Relaxed surfaces of NpSn2 (Cmmm)

Miller indices refer to the conventional cell with roughly a = 15.9 Å, b = 4.5 Å, c = 4.5 Å. A slab's termination, or an adsorbate's site, needn't be the most stable one. Unless it was free, the lattice is the bulk crystal's, which may come from another functional.

A (100) slab (4 Np and 8 Sn atoms), relaxed in RPBE:
12
Lattice="4.4831 0 0 0 9.4619 0 0 0 20.5731" pbc="T T F"
Sn 2.242 2.365 7.734
Sn 2.242 7.096 7.734
Np 0 0 8.08
Np 0 4.731 8.08
Sn 2.242 0 10.287
Sn 0 2.365 10.287
Sn 2.242 4.731 10.287
Sn 0 7.096 10.287
Np 0 0 12.493
Np 0 4.731 12.493
Sn 2.242 2.365 12.839
Sn 2.242 7.096 12.839

A (100) slab with H added as an adsorbate (1 H, 8 Np and 16 Sn atoms), relaxed in RPBE with the first 16 atoms held:
25
Lattice="8.9661 0 0 0 9.4619 0 0 0 20.5731" pbc="T T F"
Sn 2.242 2.365 6.484
Sn 6.725 2.365 6.484
Sn 2.242 7.096 6.484
Sn 6.725 7.096 6.484
Np 0 0 6.83
Np 4.483 0 6.83
Np 0 4.731 6.83
Np 4.483 4.731 6.83
Sn 2.242 0 9.037
Sn 6.725 0 9.037
Sn 0 2.365 9.037
Sn 4.483 2.365 9.037
Sn 2.242 4.731 9.037
Sn 6.725 4.731 9.037
Sn 0 7.096 9.037
Sn 4.483 7.096 9.037
Np 0.003 0.037 11.26
Np 0.001 4.682 11.257
Np 4.48 4.875 11.303
Np 4.481 9.315 11.297
Sn 2.306 2.369 11.578
Sn 6.659 2.368 11.581
Sn 2.127 7.101 11.616
Sn 6.839 7.102 11.602
H 4.418 7.096 12.249

A (100) slab with CO added as an adsorbate (1 C, 8 Np, 1 O and 16 Sn atoms, net moment 0.1 μB), relaxed in RPBE with the first 16 atoms held:
26
Lattice="8.9661 0 0 0 9.4619 0 0 0 20.5731" pbc="T T F"
Sn 2.242 2.365 6.484
Sn 6.725 2.365 6.484
Sn 2.242 7.096 6.484
Sn 6.725 7.096 6.484
Np 0 0 6.83
Np 4.483 0 6.83
Np 0 4.731 6.83
Np 4.483 4.731 6.83
Sn 2.242 0 9.037
Sn 6.725 0 9.037
Sn 0 2.365 9.037
Sn 4.483 2.365 9.037
Sn 2.242 4.731 9.037
Sn 6.725 4.731 9.037
Sn 0 7.096 9.037
Sn 4.483 7.096 9.037
Np 0 0.039 11.311
Np 4.483 0.002 11.257
Np 0 4.731 11.254
Np 4.483 4.722 11.256
Sn 2.244 2.363 11.62
Sn 6.721 2.363 11.62
Sn 2.239 7.102 11.556
Sn 6.727 7.102 11.556
C 8.964 1.021 13.536
O 8.963 1.401 14.639
